Relaxed surfaces of KBi2Ni8Nb2 (I4/mmm)

Miller indices refer to the conventional cell with roughly a = 3.6 Å, c = 32.5 Å. A slab's termination, or an adsorbate's site, needn't be the most stable one. Unless it was free, the lattice is the bulk crystal's, which may come from another functional.

A (001) slab (4 Bi, 2 K, 4 Nb and 16 Ni atoms), relaxed in r2SCAN:
26
Lattice="5.1426 0 0 0 5.1426 0 0 0 31.926" pbc="T T F"
K 0 0 7.935
Bi 2.571 0 10.403
Bi 0 2.571 10.403
Ni 1.288 1.288 12.33
Ni 3.855 1.288 12.33
Ni 1.288 3.855 12.33
Ni 3.855 3.855 12.33
Nb 0 0 14.14
Ni 2.571 0 14.064
Ni 0 2.571 14.065
Nb 2.571 2.571 14.138
Ni 1.286 1.286 15.963
Ni 3.857 1.286 15.963
Ni 1.286 3.857 15.963
Ni 3.857 3.857 15.963
Nb 2.571 0 17.788
Nb 0 2.571 17.786
Ni 0 0 17.861
Ni 2.571 2.571 17.862
Ni 1.288 1.284 19.596
Ni 3.855 1.284 19.596
Ni 1.288 3.859 19.596
Ni 3.855 3.859 19.596
Bi 0 0 21.523
Bi 2.571 2.571 21.523
K 0 2.571 23.991

A (213) slab (14 Bi, 7 K, 14 Nb and 56 Ni atoms), relaxed in r2SCAN with the first 35 atoms held:
91
Lattice="8.1312 0 0 -0.8131 16.5468 0 0 0 27.087" pbc="T T F"
Ni 0 8.693 11.533
Bi 6.505 14.315 11.517
Ni 4.066 6.812 11.813
Ni 2.439 12.409 11.801
K 1.626 0.479 11.935
Ni 0 5.097 12.069
Ni 6.505 10.694 12.057
Ni 2.439 8.813 12.337
Bi 4.066 3.191 12.353
Nb 6.505 7.011 12.606
Ni 4.879 12.528 12.605
Ni 2.439 5.217 12.873
Nb 0.813 10.734 12.873
Ni 4.879 8.933 13.141
Bi 3.252 14.555 13.125
Ni 0.813 7.052 13.422
Ni 7.318 12.648 13.41
K 6.505 0.719 13.543
Ni 4.879 5.337 13.677
Ni 3.252 10.934 13.665
Ni 7.318 9.053 13.946
Bi 0.813 3.431 13.961
Nb 3.252 7.251 14.214
Ni 1.626 12.768 14.214
Ni 7.318 5.457 14.482
Nb 5.692 10.974 14.481
Ni 1.626 9.172 14.75
Bi 0 14.794 14.734
Ni 5.692 7.291 15.03
Ni 4.066 12.888 15.018
K 3.252 0.959 15.152
Ni 1.626 5.577 15.286
Ni 0 11.173 15.274
Bi 5.692 3.67 15.57
Ni 4.066 9.292 15.554
Bi 6.148 11.559 7.313
Ni -0.002 9.759 7.417
Bi 3.442 4.927 7.473
K 7.012 14.771 7.938
Ni 2.803 7.495 8.005
Nb 2.377 9.96 8.154
Ni 6.658 8.181 8.488
Ni 0.801 11.824 8.577
Ni 5.705 4.761 8.84
Ni 1.326 5.832 8.814
Ni 4.838 9.884 8.842
K 4.55 1.873 9.033
Ni 0.863 8.298 9.213
Nb 4.763 6.827 9.34
Ni 3.314 11.913 9.332
Nb 7.339 10.216 9.68
Bi -0.172 3.901 9.781
Bi 1.796 13.968 9.751
Ni 7.285 6.553 10.133
Ni 3.184 8.539 10.104
Ni 5.699 12.12 10.095
Ni 3.325 4.934 10.329
Ni 1.612 10.459 10.492
Ni 5.694 8.592 10.848
Nb 1.63 6.69 11
Ni -0.001 12.322 10.981
Ni 5.668 5.004 11.262
Nb 4.092 10.532 11.251
Nb -0.026 7.453 15.836
Ni 6.528 12.982 15.825
Ni 4.067 5.663 16.106
Nb 2.436 11.295 16.087
Ni 6.503 9.393 16.239
Ni 2.453 7.526 16.595
Ni 0.741 13.051 16.758
Ni 6.497 5.865 16.992
Ni 0.881 9.447 16.983
Ni 4.912 11.433 16.954
Bi 2.27 4.018 17.336
Bi 4.238 14.084 17.306
Nb 4.858 7.769 17.407
Nb 7.434 11.158 17.747
Ni 0.751 6.073 17.755
Ni 3.202 9.687 17.874
K -0.485 16.112 18.054
Ni 7.359 8.102 18.245
Ni 6.492 13.224 18.247
Ni 2.739 12.153 18.273
Ni 3.265 6.161 18.51
Ni 5.539 9.804 18.598
Nb 1.689 8.025 18.933
K 5.185 3.214 19.149
Ni 1.263 10.49 19.082
Bi 0.623 13.058 19.614
Ni 4.067 8.227 19.67
Bi 6.049 6.427 19.774

A (213) slab (14 Bi, 7 K, 14 Nb and 56 Ni atoms), relaxed in r2SCAN with the first 35 atoms held:
91
Lattice="8.1312 0 0 -0.8131 16.5468 0 0 0 26.5522" pbc="T T F"
Bi 0 14.794 11.25
Ni 1.626 9.172 11.265
Ni 5.692 7.291 11.546
Ni 4.066 12.888 11.534
K 3.252 0.959 11.668
Ni 1.626 5.577 11.801
Ni 0 11.173 11.789
Bi 5.692 3.67 12.086
Ni 4.066 9.292 12.07
Nb 0 7.491 12.338
Ni 6.505 13.008 12.338
Ni 4.066 5.697 12.606
Nb 2.439 11.214 12.605
Ni 6.505 9.412 12.874
Bi 4.879 15.034 12.858
Ni 0.813 13.128 13.142
Ni 2.439 7.531 13.154
K 0 1.199 13.276
Ni 6.505 5.816 13.41
Ni 4.879 11.413 13.398
Bi 2.439 3.91 13.694
Ni 0.813 9.532 13.678
Nb 4.879 7.73 13.947
Ni 3.252 13.248 13.946
Ni 0.813 5.936 14.214
Nb 7.318 11.454 14.214
Ni 3.252 9.652 14.482
Bi 1.626 15.274 14.467
Ni 7.318 7.771 14.763
Ni 5.692 13.368 14.751
K 4.879 1.438 14.885
Ni 3.252 6.056 15.018
Ni 1.626 11.653 15.006
Bi 7.318 4.15 15.303
Ni 5.692 9.772 15.287
Bi 5.822 6.21 6.376
Bi 1.593 10.241 6.442
K 7.29 12.986 6.658
Ni 2 7.61 7.223
Ni 0.005 6.436 7.542
Ni 5.978 8.581 7.468
Nb 4.154 10.251 7.907
Ni 0.119 8.811 8.218
Ni 2.511 12.138 8.226
Ni 4.134 7.045 8.311
K 7.129 3.347 8.44
Ni 6.545 10.59 8.646
Bi 2.267 5.204 8.657
Ni 4.917 12.352 9.044
Ni 2.497 8.852 9.057
Nb 6.51 6.938 9.223
Nb 0.789 10.812 9.405
Bi 3.285 14.328 9.372
Ni 4.934 8.914 9.792
Ni 0.829 7.091 9.914
Ni 7.282 12.624 9.934
Ni 4.857 5.35 10.206
Ni 3.266 10.886 10.233
Ni 7.338 9.04 10.537
Ni 1.619 12.789 10.688
Nb 3.253 7.209 10.769
Ni 7.334 5.461 11.049
Nb 5.717 11.003 10.982
Ni -0.015 13.483 15.503
Nb 1.601 7.941 15.57
Nb 4.065 11.735 15.784
Ni 5.699 6.155 15.864
Ni -0.02 9.905 16.015
Ni 4.052 8.058 16.319
Ni 2.461 13.594 16.346
Ni 0.036 6.32 16.619
Ni 6.489 11.853 16.638
Ni 2.384 10.03 16.76
Nb 6.529 8.133 17.147
Bi 4.033 4.616 17.18
Nb 0.808 12.006 17.33
Ni 2.401 6.592 17.508
Ni 4.821 10.092 17.495
Ni 0.773 8.355 17.907
Bi 5.051 13.74 17.895
K 0.189 15.597 18.112
Ni 3.185 11.899 18.241
Ni 4.807 6.806 18.326
Ni 7.199 10.133 18.334
Nb 3.164 8.693 18.645
Ni 7.313 12.508 19.01
Ni 1.34 10.363 19.084
Ni 5.318 11.334 19.329
K 0.028 5.958 19.894
Bi 5.725 8.704 20.11
Bi 1.496 12.734 20.177

A (112) slab (10 Bi, 5 K, 10 Nb and 40 Ni atoms), relaxed in r2SCAN with the first 24 atoms held:
65
Lattice="5.1426 0 0 0 16.5667 0 0 0 27.8541" pbc="T T F"
Nb 2.571 9.085 11.873
Ni 0 9.164 11.885
Ni 1.286 3.495 12.296
Ni 3.857 3.495 12.296
Bi 0 12.781 12.454
Ni 1.286 7.086 12.86
Ni 3.857 7.086 12.86
K 2.571 15.369 12.86
Bi 0 1.391 13.267
Ni 1.286 10.678 13.425
Ni 3.857 10.678 13.425
Ni 0 5.008 13.835
Nb 2.571 5.087 13.848
Nb 0 8.686 14.413
Ni 2.571 8.765 14.426
Ni 1.286 3.096 14.836
Ni 3.857 3.096 14.836
Bi 2.571 12.382 14.994
Ni 1.286 6.687 15.4
Ni 3.857 6.687 15.4
K 0 14.97 15.4
Bi 2.571 0.992 15.807
Ni 1.286 10.278 15.965
Ni 3.857 10.278 15.965
K 2.571 1.9 7.083
Bi 0 4.13 7.328
Ni 1.198 10.102 7.313
Ni 3.945 10.102 7.313
Ni 1.269 7.846 7.957
Ni 3.873 7.846 7.957
Bi 2.571 11.92 8.611
Nb 2.571 5.891 8.787
Ni 0 6.058 8.869
K 0 14.187 9.205
Nb 0 9.557 9.349
Ni 2.571 9.378 9.362
Ni 1.274 3.934 9.729
Ni 3.869 3.934 9.729
Ni 1.293 7.466 10.417
Ni 3.85 7.466 10.417
Bi 2.571 1.835 10.648
Ni 1.307 11.084 10.896
Ni 3.835 11.084 10.896
Ni 2.571 5.413 11.294
Nb 0 5.465 11.314
Ni 2.571 4.624 16.348
Nb 0 4.645 16.387
Ni 0 8.37 16.95
Nb 2.571 8.3 16.971
Ni 1.316 2.725 17.394
Ni 3.826 2.725 17.394
Bi 0 11.9 17.585
Ni 1.245 6.307 17.849
Ni 3.897 6.307 17.849
Ni 1.27 9.785 18.55
Ni 3.872 9.785 18.55
Bi 0 0.734 18.579
Ni 0 4.353 18.872
Nb 2.571 4.433 18.856
Ni 2.571 7.628 19.384
Nb 0 7.8 19.385
K 2.571 12.991 19.738
Ni 1.311 2.596 19.852
Ni 3.831 2.596 19.852
Bi 2.571 9.592 20.899

A (116) slab (10 Bi, 5 K, 10 Nb and 40 Ni atoms), relaxed in r2SCAN with the first 23 atoms held:
65
Lattice="5.1426 0 0 0 18.0928 0 0 0 27.2812" pbc="T T F"
Ni 2.571 5.682 11.667
Nb 0 5.754 11.701
Ni 1.286 3.565 12.091
Ni 3.857 3.565 12.091
Bi 0 1.274 12.432
Bi 2.571 13.53 12.524
Ni 1.286 11.239 12.865
Ni 3.857 11.239 12.865
Nb 2.571 9.05 13.254
Ni 0 9.122 13.289
Ni 1.286 6.854 13.641
Ni 3.857 6.854 13.641
K 0 15.9 13.641
Ni 0 4.585 13.993
Nb 2.571 4.658 14.027
Ni 1.286 2.469 14.416
Ni 3.857 2.469 14.416
Bi 2.571 0.177 14.758
Bi 0 12.434 14.849
Ni 1.286 10.142 15.191
Ni 3.857 10.142 15.191
Nb 0 7.953 15.58
Ni 2.571 8.026 15.614
Bi 0 5.475 7.515
K 0 2.043 7.739
Ni 1.3 13.151 8.194
Ni 3.843 13.151 8.194
Ni 0 11.155 8.641
Nb 2.571 11.156 8.703
Ni 1.251 9.022 9.082
Ni 3.892 9.022 9.082
Nb 2.571 6.838 9.411
Ni 0 6.969 9.48
Ni 1.278 4.704 9.756
Ni 3.864 4.704 9.756
Bi 0 14.568 9.923
Bi 2.571 2.445 10.066
Ni 1.301 12.309 10.54
Ni 3.842 12.309 10.54
K 2.571 16.937 10.547
Nb 0 10.145 10.917
Ni 2.571 10.154 10.98
Ni 1.304 7.927 11.368
Ni 3.838 7.927 11.368
Ni 1.304 5.781 15.913
Ni 3.838 5.781 15.913
Ni 2.571 3.553 16.301
Nb 0 3.563 16.365
Ni 1.301 1.399 16.742
Ni 3.842 1.399 16.742
K 2.571 14.864 16.734
Bi 2.571 11.263 17.215
Bi 0 17.233 17.358
Ni 1.278 9.004 17.525
Ni 3.864 9.004 17.525
Ni 0 6.738 17.802
Nb 2.571 6.87 17.87
Ni 1.251 4.686 18.199
Ni 3.892 4.686 18.199
Ni 0 2.552 18.64
Nb 2.571 2.551 18.578
Ni 1.3 0.557 19.087
Ni 3.843 0.557 19.087
K 0 11.665 19.542
Bi 0 8.233 19.766

A (116) slab (16 Bi, 8 K, 16 Nb and 64 Ni atoms), relaxed in r2SCAN with the first 24 atoms held:
104
Lattice="5.1426 0 0 0 18.0928 0 0 0 34.2589" pbc="T T F"
Ni 1.286 10.142 15.191
Ni 3.857 10.142 15.191
Nb 0 7.953 15.58
Ni 2.571 8.026 15.614
Ni 1.286 5.758 15.966
Ni 3.857 5.758 15.966
K 2.571 14.804 15.966
Ni 2.571 3.489 16.319
Nb 0 3.562 16.353
Ni 1.286 1.373 16.742
Ni 3.857 1.373 16.742
Bi 0 17.174 17.084
Bi 2.571 11.338 17.175
Ni 1.286 9.046 17.517
Ni 3.857 9.046 17.517
Ni 0 6.93 17.94
Nb 2.571 6.857 17.906
Ni 1.286 4.661 18.292
Ni 3.857 4.661 18.292
K 0 13.708 18.292
Ni 0 2.393 18.644
Nb 2.571 2.465 18.679
Ni 1.286 0.276 19.068
Ni 3.857 0.276 19.068
Bi 0 5.516 7.516
K 0 2.098 7.68
Ni 1.305 13.12 8.141
Ni 3.837 13.12 8.141
Ni 0 11.139 8.634
Nb 2.571 11.136 8.696
Ni 1.251 9.02 9.096
Ni 3.892 9.02 9.096
Nb 2.571 6.855 9.427
Ni 0 6.983 9.5
Ni 1.284 4.722 9.749
Ni 3.858 4.722 9.749
Bi 0 14.55 9.846
Bi 2.571 2.448 10.024
K 2.571 16.921 10.262
Ni 1.296 12.304 10.51
Ni 3.847 12.304 10.51
Nb 0 10.145 10.925
Ni 2.571 10.154 10.995
Ni 1.303 7.934 11.402
Ni 3.84 7.934 11.402
Ni 2.571 5.714 11.683
Nb 0 5.754 11.688
Ni 1.296 3.58 12.058
Ni 3.847 3.58 12.058
Bi 0 1.32 12.366
Bi 2.571 13.531 12.457
Ni 1.289 11.246 12.867
Ni 3.854 11.246 12.867
Ni 0 9.12 13.312
Nb 2.571 9.056 13.302
K 0 15.938 13.323
Ni 1.284 6.842 13.67
Ni 3.859 6.842 13.67
Ni 0 4.573 13.998
Nb 2.571 4.648 14.025
Ni 1.284 2.46 14.409
Ni 3.858 2.46 14.409
Bi 2.571 0.181 14.712
Bi 0 12.45 14.812
Bi 2.571 16.061 19.447
Bi 0 10.238 19.547
Ni 1.287 7.959 19.85
Ni 3.856 7.959 19.85
Nb 0 5.771 20.234
Ni 2.571 5.845 20.261
Ni 1.287 3.577 20.589
Ni 3.855 3.577 20.589
Ni 2.571 1.299 20.947
K 2.571 12.574 20.936
Nb 0 1.363 20.957
Ni 1.282 17.265 21.392
Ni 3.86 17.265 21.392
Bi 0 14.98 21.802
Bi 2.571 9.099 21.893
Ni 1.275 6.839 22.201
Ni 3.867 6.839 22.201
Ni 0 4.704 22.575
Nb 2.571 4.664 22.571
Ni 1.268 2.485 22.857
Ni 3.874 2.485 22.857
Ni 0 0.264 23.264
Nb 2.571 0.274 23.334
Ni 1.275 16.208 23.749
Ni 3.867 16.208 23.749
K 0 11.59 23.996
Bi 0 7.971 24.235
Bi 2.571 13.962 24.413
Ni 1.287 5.696 24.509
Ni 3.855 5.696 24.509
Ni 2.571 3.435 24.759
Nb 0 3.564 24.832
Ni 1.32 1.399 25.163
Ni 3.822 1.399 25.163
Nb 0 17.376 25.563
Ni 2.571 17.372 25.625
Ni 1.266 15.392 26.118
Ni 3.877 15.392 26.118
K 2.571 8.32 26.579
Bi 2.571 4.903 26.743

A (101) slab (6 Bi, 3 K, 6 Nb and 24 Ni atoms), relaxed in r2SCAN:
39
Lattice="3.6364 0 0 -1.8182 16.4666 0 0 0 25.8238" pbc="T T F"
Bi 1.818 3.42 7.289
Ni 0 5.058 7.945
Ni 1.818 6.659 8.297
Nb 1.818 9.909 8.587
K 0 0.555 8.712
Ni 0 8.308 8.663
Ni 0 11.625 8.745
Ni 1.818 4.508 9.73
Nb 0 6.271 10.039
Ni 1.818 8.147 10.371
Ni 0 9.963 10.452
Ni 1.818 11.684 10.468
Bi 0 13.62 10.475
Bi 1.818 2.401 11.334
Ni 0 4.249 11.611
Ni 1.818 5.987 11.842
Ni 0 7.93 12.074
Nb 1.818 9.808 12.248
Ni 0 11.645 12.341
K 1.818 16.065 12.912
Ni 1.818 4.019 13.483
Nb 0 5.855 13.575
Ni 1.818 7.734 13.75
Ni 0 9.677 13.981
Ni 1.818 11.415 14.212
Bi 0 13.263 14.49
Bi 1.818 2.044 15.348
Ni 0 3.98 15.355
Ni 1.818 5.7 15.372
Ni 0 7.517 15.453
Nb 1.818 9.392 15.785
Ni 0 11.156 16.093
Ni 1.818 4.038 17.079
K 1.818 15.108 17.112
Nb 0 5.755 17.236
Ni 1.818 7.356 17.161
Ni 0 9.005 17.527
Ni 1.818 10.605 17.879
Bi 0 12.243 18.535
